Relaxed point defects in Mo3Si4 (I4/mmm)

Each is one defect in a periodic cell, named by the atoms that it adds and removes. Nearby atoms may have rearranged, and its site needn't be the most stable one. Unless it was free, the lattice is the bulk crystal's, which may come from another functional.

Cd in place of one Mo atom (CdMo26Si36), relaxed in r2SCAN:
63
Lattice="9.5514 0 0 -4.7757 -4.7757 9.4487 0 -19.1028 18.8973" pbc="T T T"
Mo 0.004 -3.19 5.545
Mo 3.207 -3.201 5.553
Mo 6.352 -3.201 5.554
Si -1.581 -4.773 6.796
Si 1.589 -4.773 6.796
Si 4.78 -4.773 6.799
Si 0.004 -6.368 8.137
Si 3.207 -6.346 8.164
Si 6.353 -6.347 8.164
Mo 1.595 -7.958 9.435
Mo 7.964 -7.958 9.435
Mo 4.78 -7.96 9.451
Si 3.19 -9.549 10.747
Si 6.368 -9.549 10.747
Si 0.004 -6.363 10.747
Si 0.004 -9.549 10.758
Si -3.176 -6.369 10.754
Si 3.184 -6.37 10.754
Si 1.606 -11.152 12.111
Si 7.953 -11.151 12.111
Si 4.78 -11.146 12.114
Si 4.78 -7.952 12.114
Si -1.598 -7.947 12.111
Si 1.606 -7.947 12.111
Mo 0.004 -12.721 13.336
Mo 3.164 -12.709 13.315
Mo 6.395 -12.709 13.315
Mo -3.168 -9.549 13.336
Mo 0.004 -9.549 13.333
Mo 3.176 -9.549 13.336
Mo 1.587 -14.325 14.993
Cd 4.78 -14.325 15.034
Mo 7.971 -14.325 14.994
Mo -1.569 -11.122 15.002
Mo 1.576 -11.122 15.002
Mo 4.779 -11.133 14.994
Si 0.004 -15.91 16.245
Si 0.004 -12.74 16.245
Si 3.102 -16.003 16.261
Si 6.46 -16.004 16.261
Si -3.092 -12.646 16.261
Si 3.101 -12.645 16.261
Si 1.577 -17.527 17.612
Si 4.78 -17.506 17.586
Si 7.982 -17.528 17.612
Si -1.591 -14.325 17.586
Si 1.598 -14.325 17.586
Si 4.779 -14.325 17.694
Mo 0.004 -19.101 18.903
Mo 3.19 -19.101 18.899
Mo 6.369 -19.101 18.899
Mo 0.004 -15.914 18.899
Mo 3.188 -15.916 18.884
Mo 6.371 -15.916 18.884
Si -1.592 -17.505 20.202
Si 1.6 -17.505 20.202
Si 4.779 -17.512 20.196
Si 0.004 -19.101 21.545
Si 3.183 -19.101 21.563
Si 6.377 -19.101 21.563
Mo -1.612 -20.716 22.764
Mo 1.62 -20.717 22.764
Mo 4.78 -20.704 22.785

Cd in place of one Si atom (CdMo27Si35), relaxed in r2SCAN:
63
Lattice="9.5514 0 0 -4.7757 -4.7757 9.4487 0 -19.1028 18.8973" pbc="T T T"
Mo 0 -3.199 5.552
Mo 3.19 -3.19 5.556
Mo 6.361 -3.19 5.556
Si -1.593 -4.776 6.795
Si 1.593 -4.776 6.795
Si 4.776 -4.776 6.805
Si 0 -6.366 8.143
Si 3.185 -6.366 8.144
Si 6.366 -6.366 8.144
Mo 1.586 -7.965 9.435
Mo 4.776 -7.97 9.444
Mo 7.965 -7.965 9.435
Mo -1.582 -4.776 9.444
Mo 1.582 -4.776 9.444
Mo 4.776 -4.776 9.363
Si 0 -9.551 10.735
Si -3.161 -6.391 10.732
Si 3.161 -6.391 10.732
Si 3.194 -9.551 10.752
Si 6.357 -9.551 10.752
Si 0 -6.357 10.752
Si 4.776 -11.169 12.127
Si 1.576 -11.128 12.095
Si 7.975 -11.128 12.095
Si -1.576 -7.975 12.095
Si 1.576 -7.975 12.095
Si 4.776 -7.933 12.127
Mo 0 -12.726 13.348
Mo -3.175 -9.551 13.348
Mo 3.175 -9.551 13.348
Mo 3.109 -12.661 13.406
Mo 6.442 -12.661 13.406
Mo 0 -9.551 13.351
Mo 1.577 -14.327 15.001
Mo 4.776 -14.327 14.986
Mo 7.974 -14.327 15.001
Mo -1.585 -11.137 15.004
Mo 1.585 -11.137 15.004
Mo 4.776 -11.129 15.001
Si 0 -15.92 16.244
Si 3.187 -15.916 16.232
Si 6.364 -15.916 16.232
Si -3.187 -12.738 16.232
Si 0 -12.735 16.244
Si 3.187 -12.738 16.232
Si 1.591 -17.512 17.593
Si 4.776 -17.512 17.591
Si 7.961 -17.512 17.593
Si -1.591 -14.327 17.591
Si 1.591 -14.327 17.591
Si 4.776 -14.327 17.58
Mo 0 -15.909 18.893
Mo 3.189 -15.914 18.884
Mo 6.362 -15.914 18.884
Si -1.615 -17.488 20.181
Si 1.615 -17.488 20.181
Si 4.776 -17.522 20.201
Cd 0 -19.103 21.546
Si 3.158 -19.103 21.575
Si 6.394 -19.103 21.575
Mo 4.776 -20.703 22.796
Mo -1.666 -20.769 22.854
Mo 1.666 -20.769 22.854
